Relaxed structures: SrSiO3

One point defect at a time was put into SrSiO3: Sr-on-Si antisite; F interstitial. The perfect cell has 40 atoms. Its lattice was held, and the atoms relaxed.

A neutral Sr-on-Si antisite in SrSiO3 (Pm-3m), 40-atom cell, spin-polarized, relaxed in r2SCAN:
{"group": "Pm-3m", "cell": {"a": 7.316}, "sites": [["O", "6e", 0, 0, 0.2867], ["O", "6f", 0.2536, 0.5, 0.5], ["O", "12h", 0, 0.2593, 0.5], ["Si", "1b", 0.5, 0.5, 0.5], ["Si", "3c", 0, 0.5, 0.5], ["Si", "3d", 0, 0, 0.5], ["Sr", "1a", 0, 0, 0], ["Sr", "8g", 0.2525, 0.2525, 0.2525]]}

A neutral Sr-on-Si antisite in SrSiO3 (Pm-3m), 40-atom cell, spin-polarized, relaxed in PBEsol (doubtful):
{"group": "Pm-3m", "cell": {"a": 7.304}, "sites": [["O", "6e", 0, 0, 0.2854], ["O", "6f", 0.2533, 0.5, 0.5], ["O", "12h", 0, 0.2586, 0.5], ["Si", "1b", 0.5, 0.5, 0.5], ["Si", "3c", 0, 0.5, 0.5], ["Si", "3d", 0, 0, 0.5], ["Sr", "1a", 0, 0, 0], ["Sr", "8g", 0.2524, 0.2524, 0.2524]]}

A neutral Sr-on-Si antisite in SrSiO3 (Pm-3m), 40-atom cell, spin-polarized, relaxed in r2SCAN+rVV10:
{"group": "Pm-3m", "cell": {"a": 7.299}, "sites": [["O", "6e", 0, 0, 0.2864], ["O", "6f", 0.2534, 0.5, 0.5], ["O", "12h", 0, 0.2591, 0.5], ["Si", "1b", 0.5, 0.5, 0.5], ["Si", "3c", 0, 0.5, 0.5], ["Si", "3d", 0, 0, 0.5], ["Sr", "1a", 0, 0, 0], ["Sr", "8g", 0.2523, 0.2523, 0.2523]]}

A neutral F interstitial in SrSiO3 (Pm-3m), 40-atom cell, spin-polarized, relaxed in r2SCAN:
41
Lattice="5.1729 0 -5.1729 0 7.3155 0 5.1729 0 5.1729" pbc="T T T"
O 3.955 3.658 -3.846
Sr 5.167 1.77 -2.652
Sr 5.167 5.546 -2.652
O 7.707 1.775 -2.632
Si 2.664 3.658 -2.642
Si 7.59 3.658 -2.613
O 7.707 5.54 -2.632
O 4.021 3.658 -1.551
O 3.903 0 -1.36
O 6.515 3.658 -1.365
O 6.475 0 -1.321
O 1.348 3.658 -1.319
O 9.02 3.658 -0.842
Si 5.293 3.658 -0.19
Si 5.218 0 -0.06
Sr 2.609 1.755 -0.09
O 5.218 1.833 -0.085
O 5.218 5.483 -0.085
Sr 2.609 5.56 -0.09
Si 0.045 0 -0.035
O 0.084 1.787 -0.01
Sr 7.804 1.791 -0.023
Si 0.083 3.658 0.019
O 0.084 5.528 -0.01
Sr 7.804 5.525 -0.023
F 3.801 3.658 0.544
O 1.325 0 1.237
O 3.925 0 1.219
O 6.497 0 1.238
O 1.363 3.658 1.243
O 6.458 3.658 1.19
O 9.071 0 1.251
Si 2.573 0 2.546
Si 7.782 0 2.522
O 7.771 1.818 2.525
O 4.022 3.658 2.47
O 7.771 5.498 2.525
Sr 5.236 1.757 2.552
Sr 5.236 5.559 2.552
O 3.914 0 3.842
O 6.516 0 3.823

A neutral F interstitial in SrSiO3 (Pm-3m), 40-atom cell, spin-polarized, relaxed in PBEsol:
41
Lattice="5.1645 0 -5.1645 0 7.3037 0 5.1645 0 5.1645" pbc="T T T"
O 3.921 3.652 -3.887
Sr 5.174 1.774 -2.646
O 7.713 1.781 -2.608
Si 2.646 3.652 -2.642
Si 7.628 3.652 -2.579
Sr 5.174 5.529 -2.646
O 7.713 5.523 -2.608
O 4.056 3.652 -1.6
O 1.337 0 -1.335
O 3.901 0 -1.347
O 6.463 0 -1.311
O 1.358 3.652 -1.311
O 6.515 3.652 -1.342
O 8.997 3.652 -0.917
Si 5.267 3.652 -0.189
Si 5.202 0 -0.052
Sr 2.585 1.735 -0.078
O 5.195 1.839 -0.066
O 5.195 5.465 -0.066
Sr 2.585 5.569 -0.078
Si 0.032 0 -0.027
O 0.074 1.793 -0.009
Sr 7.784 1.795 -0.016
Si 0.069 3.652 0.017
O 0.074 5.511 -0.009
Sr 7.784 5.508 -0.016
F 3.707 3.652 0.467
O 1.324 0 1.246
O 3.914 0 1.234
O 6.485 0 1.24
O 6.457 3.652 1.202
O 9.062 0 1.253
O 1.349 3.652 1.267
O 4.075 3.652 2.355
Si 7.777 0 2.523
O 7.765 1.808 2.527
O 7.765 5.495 2.527
Si 2.583 0 2.558
Sr 5.237 1.746 2.561
Sr 5.237 5.558 2.561
O 3.906 0 3.848

A neutral F interstitial in SrSiO3 (Pm-3m), 40-atom cell, spin-polarized, relaxed in r2SCAN+rVV10:
41
Lattice="5.1609 0 -5.1609 0 7.2987 0 5.1609 0 5.1609" pbc="T T T"
O 3.936 3.649 -3.852
Sr 5.161 1.77 -2.645
O 7.697 1.776 -2.62
Si 2.652 3.649 -2.637
Si 7.588 3.649 -2.598
Sr 5.161 5.529 -2.645
O 7.697 5.522 -2.62
O 4.022 3.649 -1.562
O 3.897 0 -1.353
O 6.502 3.649 -1.355
O 6.461 0 -1.317
O 1.349 3.649 -1.315
O 8.997 3.649 -0.868
Si 5.274 3.649 -0.19
Si 5.203 0 -0.058
Sr 2.597 1.748 -0.086
O 5.2 1.831 -0.078
O 5.2 5.467 -0.078
Sr 2.597 5.55 -0.086
Si 0.04 0 -0.032
O 0.08 1.786 -0.01
Sr 7.783 1.79 -0.021
Si 0.076 3.649 0.019
O 0.08 5.512 -0.01
Sr 7.783 5.509 -0.021
F 3.764 3.649 0.521
O 1.322 0 1.238
O 3.913 0 1.223
O 6.481 0 1.236
O 9.053 0 1.249
O 1.356 3.649 1.248
O 6.444 3.649 1.194
O 4.035 3.649 2.429
Si 2.574 0 2.545
Si 7.767 0 2.518
O 7.756 1.81 2.521
O 7.756 5.488 2.521
Sr 5.227 1.749 2.551
Sr 5.227 5.55 2.551
O 3.904 0 3.837
O 6.5 0 3.819
